Relaxed structures from a DFT study of C on O's site in HfO2 (P21/c)

They can include metastable forms and reference structures, such as a clean host or a free molecule. Learned potentials proposed many of the starting structures, and made any amorphous part.

A periodic cell (CHf48O95, charge -2), relaxed in HSE06:
144
Lattice="-4.2489 10.3633 -5.2169 4.2489 10.3633 5.2169 11.0918 -5.1816 -5.2374" pbc="T T T"
Hf 7.706 5.363 -8.973
O 6.15 6.518 -7.949
O 6.632 3.861 -7.662
O 6.654 9.025 -7.735
O 8.494 0.887 -7.051
O 8.482 11.233 -7.056
O 3.354 6.058 -7.029
O 8.489 6.052 -6.998
Hf 5.079 4.965 -6.753
Hf 5.083 10.146 -6.76
Hf 7.297 2.376 -6.325
Hf 7.312 7.544 -6.328
Hf 2.185 7.556 -6.311
O -1.147 8.603 -6.057
O 8.997 -1.682 -6.02
O 3.897 3.472 -6.013
O 9.02 3.459 -6.032
O 3.91 8.639 -6.034
O 9.023 8.644 -6.033
O 10.813 -3.804 -5.375
O 10.844 1.271 -5.355
O 5.732 1.264 -5.344
O 0.644 6.426 -5.337
O 5.738 6.441 -5.339
O 10.859 6.432 -5.341
O 10.839 11.544 -5.335
O 0.621 11.612 -5.337
O 5.699 11.616 -5.346
O 6.207 3.926 -5.091
O 1.122 9.106 -5.106
O 6.221 9.112 -5.129
O 8.032 12.051 -4.467
O 8.043 1.721 -4.426
O 2.942 6.901 -4.42
O 8.036 6.912 -4.415
O -2.17 12.075 -4.441
O 2.923 12.086 -4.418
Hf 9.776 -2.377 -4.152
Hf 9.764 2.809 -4.15
Hf 4.66 7.99 -4.15
Hf 9.815 13.224 -4.193
Hf 4.647 2.809 -4.136
Hf -0.473 7.987 -4.144
Hf 9.77 7.982 -4.147
Hf -0.474 13.164 -4.137
Hf 4.648 13.167 -4.143
Hf 6.872 0.217 -3.706
Hf 11.989 0.222 -3.718
Hf 1.758 5.398 -3.7
Hf 6.868 5.399 -3.705
Hf 12.005 5.388 -3.687
Hf 1.752 10.573 -3.697
Hf 6.884 10.589 -3.723
Hf 11.988 10.585 -3.725
Hf 6.878 15.755 -3.702
O 8.585 -0.861 -3.422
O 3.476 4.312 -3.411
O 8.576 4.31 -3.428
O -1.604 9.498 -3.4
O 3.482 9.497 -3.431
O 8.594 9.49 -3.426
O 3.474 14.67 -3.433
O 8.558 14.666 -3.392
O 5.311 1.34 -2.731
O 10.412 1.326 -2.747
O 0.2 6.517 -2.726
O 5.303 6.516 -2.731
O 10.402 6.511 -2.739
O 0.196 11.698 -2.72
O 5.309 11.696 -2.736
O 10.441 11.697 -2.73
O 5.3 16.882 -2.735
O 5.793 -1.336 -2.507
O 10.87 3.843 -2.52
O 0.676 3.853 -2.496
O 5.78 3.85 -2.492
O 0.693 9.029 -2.494
O 5.788 9.02 -2.524
O 10.899 9.023 -2.513
O 0.668 14.204 -2.495
O 5.775 14.208 -2.504
O 2.524 0.877 -1.835
O 7.607 0.867 -1.81
O 7.609 6.044 -1.812
O 2.506 6.058 -1.814
O 12.715 6.071 -1.822
O 2.508 11.23 -1.816
O 7.618 11.239 -1.825
O 2.496 16.377 -1.821
Hf 4.217 -0.224 -1.535
Hf -0.896 4.967 -1.522
Hf 4.22 4.968 -1.52
Hf 9.331 4.964 -1.537
Hf -0.904 10.148 -1.522
Hf 4.228 10.146 -1.545
Hf 9.342 10.157 -1.549
Hf -0.886 15.327 -1.52
Hf 4.194 15.338 -1.534
Hf 1.327 2.363 -1.092
Hf 6.432 2.375 -1.088
Hf 11.553 2.367 -1.094
Hf 1.324 7.562 -1.09
Hf 6.442 7.56 -1.101
Hf 11.561 7.551 -1.102
Hf 1.325 12.73 -1.082
Hf 6.44 12.744 -1.097
Hf 1.269 18.004 -1.049
O 3.045 3.47 -0.808
O 8.147 3.457 -0.82
O 13.151 3.52 -0.824
O 3.047 8.647 -0.818
O 8.164 8.64 -0.828
O 3.051 13.807 -0.806
O 4.878 6.44 -0.122
O 9.983 6.441 -0.131
O 4.878 11.615 -0.13
O 5.349 3.924 0.115
O 10.438 3.929 0.104
O 0.243 3.957 0.107
O 0.241 9.102 0.117
O 5.366 9.111 0.059
O 10.459 9.12 0.1
O 0.257 14.252 0.12
O 5.354 14.281 0.116
C 0.252 19.483 0.073
O 2.073 6.891 0.785
O 7.182 6.912 0.791
O 12.285 6.914 0.798
O 2.087 12.058 0.794
O 7.187 12.087 0.783
O 2.125 17.204 0.786
Hf 3.795 7.993 1.072
Hf 8.905 7.988 1.068
Hf 3.792 13.163 1.087
Hf 6.007 5.411 1.543
Hf 6.008 10.57 1.503
O 2.605 4.301 1.8
O 2.595 9.454 1.812
O 7.747 9.508 1.775
O 2.607 14.645 1.82
O 4.413 6.518 2.492
O 4.467 11.7 2.481
O 4.955 9.025 2.604
Hf 3.408 10.118 3.734

A periodic cell (CHf48O95, charge -1, net moment 1 μB), relaxed in HSE06:
144
Lattice="-4.2489 10.3633 -5.2169 4.2489 10.3633 5.2169 11.0918 -5.1816 -5.2374" pbc="T T T"
Hf 7.731 5.445 -8.93
O 6.152 6.533 -7.94
O 6.648 3.849 -7.697
O 6.653 9.032 -7.731
O 8.484 0.877 -7.051
O 8.483 11.235 -7.054
O 3.36 6.054 -7.03
O 8.488 6.06 -6.988
Hf 5.084 4.961 -6.754
Hf 5.078 10.144 -6.758
Hf 7.3 2.375 -6.326
Hf 2.184 7.554 -6.31
Hf 7.302 7.558 -6.309
O -1.136 8.578 -6.076
O 9.008 -1.7 -6.032
O 3.904 3.464 -6.02
O 9.025 3.455 -6.039
O 3.909 8.638 -6.032
O 9.02 8.647 -6.029
O 10.831 -3.852 -5.361
O 10.847 1.265 -5.355
O 5.734 1.259 -5.344
O 0.637 6.423 -5.335
O 5.736 6.436 -5.335
O 10.856 6.432 -5.34
O 0.62 11.615 -5.336
O 5.711 11.613 -5.348
O 10.843 11.554 -5.349
O 6.214 3.925 -5.106
O 1.117 9.108 -5.106
O 6.217 9.108 -5.119
O 8.027 12.062 -4.46
O 8.044 1.721 -4.428
O 2.936 6.903 -4.42
O 8.036 6.916 -4.407
O -2.176 12.114 -4.423
O 2.927 12.083 -4.421
Hf 9.767 -2.368 -4.152
Hf 9.763 2.807 -4.152
Hf 9.769 13.193 -4.17
Hf 4.649 2.808 -4.139
Hf -0.478 7.995 -4.144
Hf 4.652 7.987 -4.143
Hf 9.769 7.983 -4.145
Hf -0.456 13.174 -4.138
Hf 4.652 13.161 -4.146
Hf 6.869 0.218 -3.709
Hf 11.989 0.219 -3.718
Hf 1.755 5.398 -3.701
Hf 6.869 5.397 -3.704
Hf 11.992 5.39 -3.703
Hf 1.754 10.574 -3.696
Hf 6.876 10.58 -3.712
Hf 11.981 10.581 -3.727
Hf 6.872 15.756 -3.702
O 8.585 -0.864 -3.426
O 3.477 4.316 -3.419
O 8.586 4.315 -3.43
O -1.607 9.518 -3.406
O 3.481 9.495 -3.423
O 8.592 9.492 -3.425
O 3.487 14.668 -3.436
O 8.562 14.659 -3.399
O 5.308 1.336 -2.732
O 10.413 1.33 -2.744
O 0.191 6.52 -2.729
O 5.304 6.517 -2.73
O 10.417 6.512 -2.733
O 0.195 11.701 -2.72
O 5.307 11.693 -2.732
O 10.426 11.694 -2.737
O 5.303 16.878 -2.732
O 5.792 -1.337 -2.51
O 5.783 3.848 -2.501
O 10.884 3.845 -2.517
O 0.674 3.852 -2.498
O 0.688 9.029 -2.495
O 5.787 9.023 -2.509
O 10.899 9.024 -2.514
O 0.673 14.204 -2.5
O 5.786 14.202 -2.506
O 2.512 0.87 -1.816
O 7.608 0.865 -1.816
O 7.608 6.042 -1.807
O 2.501 6.056 -1.814
O 12.73 6.062 -1.822
O 2.504 11.226 -1.81
O 7.618 11.236 -1.822
O 2.503 16.353 -1.813
Hf 4.218 -0.225 -1.533
Hf -0.897 4.971 -1.528
Hf 4.22 4.97 -1.529
Hf 9.331 4.962 -1.535
Hf -0.897 10.147 -1.521
Hf 4.223 10.146 -1.534
Hf 9.338 10.152 -1.544
Hf -0.891 15.322 -1.523
Hf 4.217 15.322 -1.532
Hf 1.329 2.374 -1.094
Hf 6.435 2.372 -1.093
Hf 11.544 2.364 -1.104
Hf 1.324 7.56 -1.092
Hf 6.441 7.558 -1.094
Hf 11.555 7.556 -1.099
Hf 1.327 12.732 -1.083
Hf 6.441 12.738 -1.093
Hf 1.313 17.935 -1.105
O 3.051 3.467 -0.814
O 8.156 3.451 -0.824
O 13.199 3.491 -0.826
O 3.046 8.645 -0.808
O 8.162 8.639 -0.82
O 3.057 13.8 -0.812
O 4.876 6.438 -0.122
O 9.984 6.439 -0.127
O 4.877 11.613 -0.121
O 0.239 3.945 0.107
O 5.358 3.924 0.106
O 10.452 3.926 0.1
O 0.243 9.104 0.116
O 5.359 9.106 0.093
O 10.466 9.111 0.097
O 0.254 14.256 0.116
O 5.357 14.279 0.113
C 0.318 19.469 0.126
O 2.07 6.9 0.793
O 7.18 6.911 0.802
O 12.293 6.904 0.791
O 2.079 12.068 0.801
O 7.182 12.086 0.794
O 2.079 17.253 0.793
Hf 3.788 7.989 1.079
Hf 8.903 7.989 1.074
Hf 3.788 13.164 1.085
Hf 6.017 5.394 1.526
Hf 6.005 10.576 1.516
O 2.613 4.312 1.796
O 2.605 9.477 1.819
O 7.737 9.506 1.781
O 2.612 14.666 1.803
O 4.438 6.514 2.484
O 4.45 11.699 2.492
O 4.926 9.031 2.676
Hf 3.359 10.136 3.728

A periodic cell (CHf48O95), relaxed in HSE06:
144
Lattice="-4.2489 10.3633 -5.2169 4.2489 10.3633 5.2169 11.0918 -5.1816 -5.2374" pbc="T T T"
Hf 7.643 5.368 -8.992
O 6.142 6.501 -7.985
O 6.649 9.022 -7.739
O 6.639 3.83 -7.644
O 8.447 6.051 -7.068
O 8.508 0.884 -7.044
O 3.357 6.058 -7.026
O 8.506 11.288 -7.049
Hf 5.062 10.12 -6.767
Hf 5.076 4.974 -6.727
Hf 7.322 2.356 -6.274
Hf 7.308 7.549 -6.333
Hf 2.173 7.556 -6.303
O 9.014 -1.706 -6.043
O 3.913 3.472 -6.012
O 9.016 3.468 -6.013
O 3.899 8.634 -6.031
O -1.257 8.653 -6.035
O 9.009 8.652 -6.026
O 9.655 13.786 -5.95
O 10.861 -3.786 -5.409
O 10.837 6.421 -5.354
O 5.732 11.619 -5.381
O 5.738 1.247 -5.31
O 10.849 1.279 -5.346
O 0.612 6.442 -5.335
O 5.741 6.446 -5.345
O 10.845 11.495 -5.294
O 0.62 11.617 -5.327
C 10.986 14.233 -5.237
O 6.216 3.926 -5.077
O 1.077 9.102 -5.113
O 6.212 9.114 -5.129
O 8.019 12.096 -4.487
O 8.057 1.714 -4.402
O 2.936 6.901 -4.424
O 8.047 6.895 -4.436
O -2.185 12.063 -4.434
O 2.935 12.084 -4.414
Hf 9.774 -2.36 -4.166
Hf -0.509 7.986 -4.15
Hf 4.654 2.814 -4.122
Hf 9.778 2.806 -4.146
Hf 4.655 7.987 -4.148
Hf 9.767 7.975 -4.142
Hf -0.476 13.162 -4.123
Hf 4.646 13.179 -4.14
Hf 9.752 13.105 -3.948
Hf 6.855 0.213 -3.686
Hf 12.003 0.229 -3.721
Hf 1.757 5.407 -3.697
Hf 6.885 5.394 -3.696
Hf 11.978 5.388 -3.725
Hf 1.746 10.572 -3.701
Hf 6.883 10.568 -3.714
Hf 11.997 10.553 -3.716
Hf 6.879 15.761 -3.691
O 8.58 -0.868 -3.427
O 3.474 4.311 -3.402
O 8.614 4.315 -3.414
O -1.713 9.47 -3.425
O 3.469 9.487 -3.431
O 8.598 9.493 -3.421
O 8.542 14.634 -3.374
O 3.48 14.682 -3.437
O 5.321 11.692 -2.76
O 5.301 1.344 -2.709
O 10.421 1.326 -2.723
O 0.191 6.526 -2.726
O 5.315 6.519 -2.731
O 10.419 6.501 -2.736
O 10.451 11.641 -2.66
O 0.18 11.692 -2.722
O 5.3 16.879 -2.726
O 5.781 -1.335 -2.496
O 10.939 3.824 -2.493
O 0.684 3.871 -2.507
O 5.791 3.856 -2.483
O 0.634 9.039 -2.51
O 5.795 9.03 -2.529
O 10.895 9.009 -2.501
O 0.662 14.204 -2.488
O 5.774 14.211 -2.514
O 2.505 0.886 -1.837
O 7.606 0.864 -1.804
O 7.625 6.046 -1.808
O 12.702 6.018 -1.799
O 2.506 6.068 -1.814
O 2.498 11.226 -1.821
O 7.645 11.26 -1.846
O 2.486 16.389 -1.812
Hf 4.222 10.151 -1.553
Hf 4.198 -0.22 -1.523
Hf -0.881 4.978 -1.524
Hf 4.229 4.983 -1.522
Hf 9.345 4.965 -1.531
Hf 9.34 10.132 -1.517
Hf -0.936 10.151 -1.547
Hf -0.887 15.315 -1.503
Hf 4.2 15.344 -1.538
Hf 11.489 2.312 -1.103
Hf 1.371 2.417 -1.099
Hf 6.434 2.378 -1.079
Hf 1.322 7.572 -1.096
Hf 6.44 7.557 -1.098
Hf 11.555 7.553 -1.089
Hf 1.317 12.723 -1.086
Hf 6.449 12.749 -1.11
Hf 1.232 17.938 -1.09
O 3.06 3.488 -0.787
O 8.176 3.453 -0.814
O 8.156 8.637 -0.814
O 3.04 8.658 -0.814
O 3.044 13.811 -0.826
O 4.89 11.623 -0.157
O 4.874 6.446 -0.116
O 9.985 6.431 -0.117
O 5.355 3.924 0.123
O 10.51 3.914 0.089
O 0.251 3.974 0.104
O 0.238 9.107 0.112
O 5.364 9.113 0.054
O 10.467 9.097 0.109
O 0.256 14.22 0.129
O 5.36 14.298 0.094
O 2.076 6.903 0.786
O 7.176 6.91 0.797
O 12.303 6.9 0.793
O 2.084 12.063 0.802
O 7.199 12.09 0.768
O 2.057 17.242 0.783
Hf 3.796 13.193 1.044
Hf 3.793 8.005 1.072
Hf 8.901 7.977 1.079
Hf 6.004 5.404 1.532
Hf 6.044 10.57 1.468
O 2.597 4.302 1.817
O 2.591 9.482 1.804
O 7.756 9.51 1.778
O 2.626 14.666 1.8
O 4.5 11.747 2.426
O 4.419 6.523 2.501
O 4.965 9.055 2.611
Hf 3.45 10.334 3.571

A periodic cell (CHf48O95, charge +1, net moment 1 μB), relaxed in HSE06:
144
Lattice="-4.2489 10.3633 -5.2169 4.2489 10.3633 5.2169 11.0918 -5.1816 -5.2374" pbc="T T T"
Hf 7.577 5.254 -8.979
O 6.16 6.486 -7.914
O 6.627 3.834 -7.696
O 6.643 9.05 -7.743
O 8.718 6.394 -7.457
O 8.491 0.9 -7.053
O 3.358 6.056 -7.034
O 8.469 11.246 -7.045
Hf 5.068 10.159 -6.763
Hf 5.051 4.963 -6.728
Hf 7.296 2.372 -6.306
Hf 2.186 7.567 -6.314
Hf 7.27 7.616 -6.331
O 9.042 -1.721 -6.026
O 3.887 3.465 -6.002
O 8.959 3.589 -6.022
O -1.213 8.648 -6.016
O 3.91 8.648 -6.023
O 8.992 8.693 -6.034
O 10.913 -3.953 -5.359
O 10.848 1.261 -5.358
O 10.86 6.426 -5.377
O 5.738 1.254 -5.338
O 0.63 6.446 -5.34
O 5.739 6.447 -5.337
O 0.628 11.645 -5.315
O 5.727 11.605 -5.343
O 10.846 11.605 -5.349
O 6.198 3.924 -5.106
O 1.101 9.116 -5.107
O 6.238 9.081 -5.134
O 8.125 6.769 -4.607
O 8.064 1.712 -4.452
O 2.94 6.889 -4.417
O 2.95 12.088 -4.43
O 8.034 12.05 -4.448
Hf 9.762 2.825 -4.157
Hf 9.768 7.977 -4.178
Hf 9.715 13.122 -4.159
Hf 9.781 -2.377 -4.138
Hf 4.643 2.797 -4.126
Hf -0.478 7.982 -4.147
Hf 4.649 7.971 -4.137
Hf 4.663 13.176 -4.138
Hf -0.366 13.216 -4.046
Hf 6.87 0.216 -3.707
Hf 12.008 0.233 -3.717
Hf 1.763 5.399 -3.699
Hf 6.872 5.388 -3.714
Hf 11.98 5.399 -3.728
Hf 1.799 10.584 -3.71
Hf 6.866 10.562 -3.7
Hf 11.981 10.569 -3.717
Hf 6.877 15.763 -3.713
C -2.213 12.124 -3.559
O 8.585 -0.885 -3.427
O 3.45 4.272 -3.366
O 8.565 4.278 -3.394
O 8.562 9.429 -3.408
O -1.688 9.454 -3.401
O 3.494 9.485 -3.42
O 3.488 14.674 -3.414
O 8.595 14.663 -3.418
O 10.423 6.519 -2.756
O 5.301 1.331 -2.72
O 10.412 1.349 -2.747
O 0.201 6.513 -2.73
O 5.298 6.491 -2.723
O 0.289 11.692 -2.709
O 5.314 11.689 -2.729
O 10.413 11.687 -2.74
O 5.315 16.885 -2.738
O 5.788 -1.324 -2.5
O 0.67 3.837 -2.493
O 5.78 3.844 -2.508
O 10.895 3.86 -2.529
O 0.664 9.031 -2.502
O 5.795 9.013 -2.514
O 10.904 9.03 -2.512
O 0.704 14.222 -2.484
O 5.797 14.206 -2.503
O 7.65 6.111 -1.874
O 7.62 0.886 -1.832
O 2.49 6.018 -1.784
O 12.734 6.061 -1.841
O 2.542 11.23 -1.805
O 7.629 11.243 -1.833
O 2.527 16.425 -1.822
O 2.468 0.872 -1.716
Hf -0.834 10.129 -1.568
Hf 4.216 -0.198 -1.505
Hf 4.21 4.941 -1.503
Hf -0.906 4.982 -1.523
Hf 9.334 4.974 -1.542
Hf 4.236 10.145 -1.525
Hf 9.333 10.135 -1.537
Hf 4.236 15.333 -1.532
Hf -0.901 15.352 -1.525
Hf 1.278 2.422 -1.122
Hf 6.447 2.391 -1.094
Hf 11.524 2.375 -1.117
Hf 1.341 7.55 -1.087
Hf 6.442 7.557 -1.096
Hf 11.562 7.558 -1.104
Hf 1.357 12.73 -1.082
Hf 6.437 12.728 -1.087
Hf 1.332 17.907 -1.1
O 8.162 3.48 -0.804
O 13.234 3.46 -0.827
O 3.057 8.633 -0.822
O 8.145 8.669 -0.784
O 3.057 13.833 -0.803
O 3.018 3.39 -0.703
O 10.002 6.446 -0.13
O 4.87 6.454 -0.119
O 4.877 11.62 -0.112
O 0.262 3.914 0.117
O 10.473 3.924 0.097
O 5.41 3.975 0.074
O 0.236 9.104 0.087
O 5.363 9.116 0.11
O 10.475 9.105 0.102
O 0.235 14.27 0.114
O 5.359 14.292 0.116
O 0.186 19.402 0.068
O 2.053 6.942 0.804
O 7.202 6.897 0.777
O 12.331 6.88 0.776
O 2.073 12.083 0.798
O 7.181 12.067 0.812
O 2.07 17.242 0.781
Hf 3.797 7.987 1.073
Hf 8.904 8.004 1.083
Hf 3.786 13.171 1.073
Hf 6.033 5.418 1.514
Hf 6.003 10.573 1.538
O 2.696 4.442 1.772
O 2.611 9.498 1.79
O 7.718 9.498 1.833
O 2.613 14.673 1.814
O 4.463 6.534 2.498
O 4.44 11.709 2.491
O 4.917 9.035 2.711
Hf 3.331 10.126 3.664

A periodic cell (CHf48O95, charge +2), relaxed in HSE06:
144
Lattice="-4.2489 10.3633 -5.2169 4.2489 10.3633 5.2169 11.0918 -5.1816 -5.2374" pbc="T T T"
Hf 7.407 5.376 -8.951
O 6.069 6.554 -7.935
O 6.634 3.833 -7.716
O 6.645 9.035 -7.734
O 8.466 6.079 -7.177
O 8.495 11.223 -7.063
O 8.473 0.86 -7.037
O 3.345 6.027 -7.028
Hf 5.09 10.157 -6.756
Hf 5.039 4.95 -6.715
Hf 7.306 2.378 -6.322
Hf 2.22 7.572 -6.337
Hf 7.298 7.567 -6.313
O 9.031 -1.716 -6.061
O 9.031 3.51 -6.146
O -1.162 8.598 -6.059
O 3.889 3.452 -6.011
O 3.928 8.636 -6.046
O 9.017 8.645 -6.022
O 10.848 1.253 -5.37
O 10.848 -3.89 -5.34
O 5.737 1.26 -5.342
O 5.738 6.429 -5.335
O 10.85 6.442 -5.332
O 0.615 6.463 -5.329
O 0.71 11.623 -5.347
O 5.734 11.614 -5.348
O 10.876 11.607 -5.346
O 6.209 3.917 -5.115
O 1.142 9.107 -5.13
O 6.221 9.095 -5.115
O 8.058 1.746 -4.453
O 8.068 6.866 -4.468
O 2.936 6.89 -4.435
O 2.954 12.095 -4.404
O 8.033 12.059 -4.447
C -1.761 11.417 -4.293
Hf 9.719 -2.326 -4.153
Hf 9.774 2.812 -4.172
Hf -0.378 7.907 -4.228
Hf 9.721 13.12 -4.163
Hf 4.652 2.787 -4.133
Hf 4.656 7.973 -4.138
Hf 9.756 8.004 -4.14
Hf -0.32 13.209 -4.126
Hf 4.673 13.173 -4.141
O -1.54 10.178 -3.962
Hf 6.868 0.232 -3.723
Hf 12.002 0.197 -3.713
Hf 1.792 5.385 -3.699
Hf 6.871 5.386 -3.706
Hf 11.988 5.401 -3.701
Hf 1.786 10.591 -3.704
Hf 6.856 10.565 -3.699
Hf 11.986 10.591 -3.713
Hf 6.875 15.758 -3.722
O 8.59 -0.833 -3.443
O 3.469 4.279 -3.38
O 8.599 4.308 -3.446
O 3.458 9.468 -3.415
O 8.574 9.479 -3.411
O 3.498 14.694 -3.421
O 8.623 14.692 -3.443
O 10.431 1.34 -2.761
O 5.307 1.327 -2.733
O 0.222 6.501 -2.745
O 5.293 6.496 -2.723
O 10.424 6.529 -2.736
O 0.246 11.738 -2.674
O 5.297 11.685 -2.726
O 10.413 11.696 -2.738
O 5.311 16.883 -2.73
O 0.467 9.038 -2.557
O 5.805 -1.327 -2.523
O 0.672 3.825 -2.508
O 5.786 3.838 -2.505
O 10.903 3.85 -2.533
O 5.778 9.014 -2.506
O 10.909 9.048 -2.525
O 0.716 14.239 -2.495
O 5.802 14.199 -2.516
O 7.63 0.879 -1.836
O 2.496 6.032 -1.799
O 12.727 6.05 -1.819
O 7.621 6.057 -1.827
O 2.493 11.201 -1.791
O 7.613 11.239 -1.817
O 2.498 16.405 -1.766
O 2.483 0.858 -1.699
Hf 4.25 -0.207 -1.53
Hf -0.906 4.982 -1.541
Hf 4.218 4.954 -1.518
Hf 9.34 4.972 -1.546
Hf 4.217 10.139 -1.523
Hf 9.328 10.151 -1.535
Hf -0.873 10.255 -1.467
Hf -0.887 15.314 -1.525
Hf 4.238 15.328 -1.55
Hf 1.274 2.409 -1.139
Hf 6.482 2.379 -1.11
Hf 11.542 2.366 -1.127
Hf 1.31 7.553 -1.1
Hf 6.445 7.553 -1.094
Hf 11.541 7.567 -1.109
Hf 6.428 12.724 -1.087
Hf 1.36 12.758 -1.074
Hf 1.327 17.935 -1.092
O 13.259 3.435 -0.844
O 8.184 3.465 -0.813
O 3.022 8.632 -0.82
O 8.154 8.65 -0.805
O 3.081 13.802 -0.83
O 3.011 3.414 -0.728
O 4.874 6.437 -0.115
O 9.983 6.441 -0.128
O 4.867 11.617 -0.108
O 0.265 3.897 0.112
O 5.398 3.947 0.091
O 10.491 3.924 0.087
O 0.241 9.127 0.092
O 5.342 9.11 0.111
O 10.473 9.114 0.087
O 0.244 14.283 0.111
O 5.36 14.309 0.099
O 0.181 19.462 0.088
O 2.066 6.881 0.778
O 7.182 6.928 0.81
O 12.283 6.921 0.785
O 2.066 12.103 0.816
O 7.165 12.081 0.825
O 2.03 17.43 0.897
Hf 3.783 7.97 1.069
Hf 8.908 7.999 1.075
Hf 3.793 13.17 1.065
Hf 6.034 5.423 1.53
Hf 6.005 10.561 1.53
O 2.589 4.197 1.827
O 2.612 9.49 1.798
O 7.734 9.518 1.812
O 2.643 14.73 1.758
O 4.44 6.514 2.492
O 4.445 11.698 2.5
O 4.922 9.023 2.72
Hf 3.327 10.127 3.668

A periodic cell (CHf48O95, charge +3, net moment 1 μB), relaxed in HSE06:
144
Lattice="-4.2489 10.3633 -5.2169 4.2489 10.3633 5.2169 11.0918 -5.1816 -5.2374" pbc="T T T"
Hf 7.643 5.422 -8.949
O 6.179 6.52 -7.958
O 6.552 3.831 -7.738
O 6.654 9.025 -7.728
O 8.512 5.968 -7.087
O 9.036 3.305 -6.967
O 3.362 6.048 -7.049
O 8.513 11.216 -7.023
O 8.354 0.714 -6.929
Hf 5.053 4.958 -6.749
Hf 5.094 10.141 -6.745
Hf 7.172 2.314 -6.361
Hf 2.237 7.565 -6.357
Hf 7.309 7.549 -6.32
O 9.062 -1.778 -6.094
O 3.936 8.63 -6.055
O 9.042 8.613 -6.064
O 3.906 3.456 -6.023
O -1.208 8.698 -5.877
O 10.887 6.438 -5.352
O 10.833 -3.908 -5.349
O 5.709 1.231 -5.328
O 10.81 1.262 -5.339
O 5.738 6.416 -5.344
O 0.626 6.455 -5.334
O 0.647 11.634 -5.34
O 5.743 11.605 -5.328
O 11.042 11.639 -5.287
O 11.125 3.908 -5.181
O 1.19 9.144 -5.154
O 6.241 3.892 -5.139
O 6.235 9.077 -5.121
O 8.074 1.819 -4.52
O 8.061 6.867 -4.473
O 2.913 6.915 -4.425
O -2.135 11.969 -4.426
O 2.957 12.113 -4.437
O 8.066 12.058 -4.424
Hf 9.755 -2.362 -4.164
Hf -0.196 7.97 -4.18
Hf 9.738 7.985 -4.158
Hf -0.455 13.168 -4.157
Hf 9.742 13.18 -4.151
Hf 4.645 2.799 -4.135
Hf 4.659 7.969 -4.137
Hf 4.669 13.192 -4.141
Hf 9.82 2.716 -4.03
O -2.298 7.467 -3.819
Hf 6.893 0.228 -3.728
Hf 12.018 0.175 -3.696
Hf 1.791 5.368 -3.683
Hf 6.878 5.373 -3.718
Hf 11.975 5.403 -3.702
Hf 1.826 10.62 -3.72
Hf 6.85 10.566 -3.7
Hf 6.861 15.761 -3.724
Hf 11.929 10.513 -3.622
O 8.622 -0.817 -3.47
O 8.632 4.303 -3.515
O 8.573 14.688 -3.456
O 3.482 4.299 -3.4
O 3.492 9.501 -3.428
O 8.571 9.467 -3.417
O 3.466 14.693 -3.393
C -2.12 8.644 -3.097
O 5.316 1.331 -2.734
O 10.456 1.319 -2.697
O 0.229 6.525 -2.712
O 5.302 6.502 -2.729
O 10.416 6.525 -2.748
O 0.173 11.679 -2.734
O 5.294 11.704 -2.725
O 10.359 11.687 -2.719
O 5.301 16.891 -2.726
O 0.643 9.078 -2.568
O 5.809 -1.313 -2.535
O 0.652 3.838 -2.499
O 5.795 3.847 -2.512
O 10.917 3.83 -2.51
O 5.777 9.019 -2.503
O 10.896 9.037 -2.536
O 0.687 14.206 -2.488
O 5.787 14.221 -2.513
O 7.65 0.905 -1.862
O 2.511 0.881 -1.831
O 2.502 6.046 -1.789
O 7.624 6.049 -1.848
O 12.687 6.018 -1.815
O 2.486 11.243 -1.808
O 7.593 11.223 -1.813
O 2.496 16.471 -1.696
Hf 4.233 -0.188 -1.551
Hf 9.338 4.977 -1.555
Hf -0.914 4.978 -1.511
Hf 4.23 4.966 -1.515
Hf 9.281 10.123 -1.527
Hf 4.221 10.153 -1.524
Hf -0.794 10.285 -1.535
Hf -0.86 15.334 -1.508
Hf 4.223 15.341 -1.534
Hf 1.323 2.366 -1.092
Hf 6.46 2.393 -1.109
Hf 11.576 2.362 -1.073
Hf 1.317 7.54 -1.085
Hf 6.429 7.54 -1.093
Hf 11.545 7.561 -1.094
Hf 6.428 12.742 -1.098
Hf 1.369 12.781 -1.066
Hf 1.309 18.033 -1.117
O 13.3 3.429 -0.835
O 3.033 3.458 -0.789
O 8.173 3.478 -0.828
O 8.134 8.633 -0.796
O 2.989 8.669 -0.807
O 3.067 13.825 -0.802
O 4.854 6.447 -0.107
O 9.978 6.429 -0.134
O 4.857 11.64 -0.109
O 0.253 3.926 0.116
O 5.357 3.943 0.113
O 10.481 3.919 0.09
O 5.326 9.111 0.099
O 10.465 9.102 0.082
O 0.224 14.29 0.13
O 5.363 14.306 0.104
O 0.223 19.511 0.088
O 2.026 6.918 0.8
O 7.174 6.89 0.804
O 12.28 6.931 0.792
O 7.185 12.074 0.788
O 2.05 12.138 0.852
Hf 3.768 7.988 1.067
Hf 8.898 7.983 1.077
Hf 3.799 13.186 1.09
Hf 6.002 5.408 1.541
Hf 6.007 10.588 1.507
O 2.661 14.841 1.717
O 2.635 4.3 1.816
O 2.592 9.503 1.787
O 7.697 9.451 1.841
O 4.438 6.534 2.512
O 4.437 11.691 2.497
O 4.908 9.032 2.708
Hf 3.327 10.17 3.679
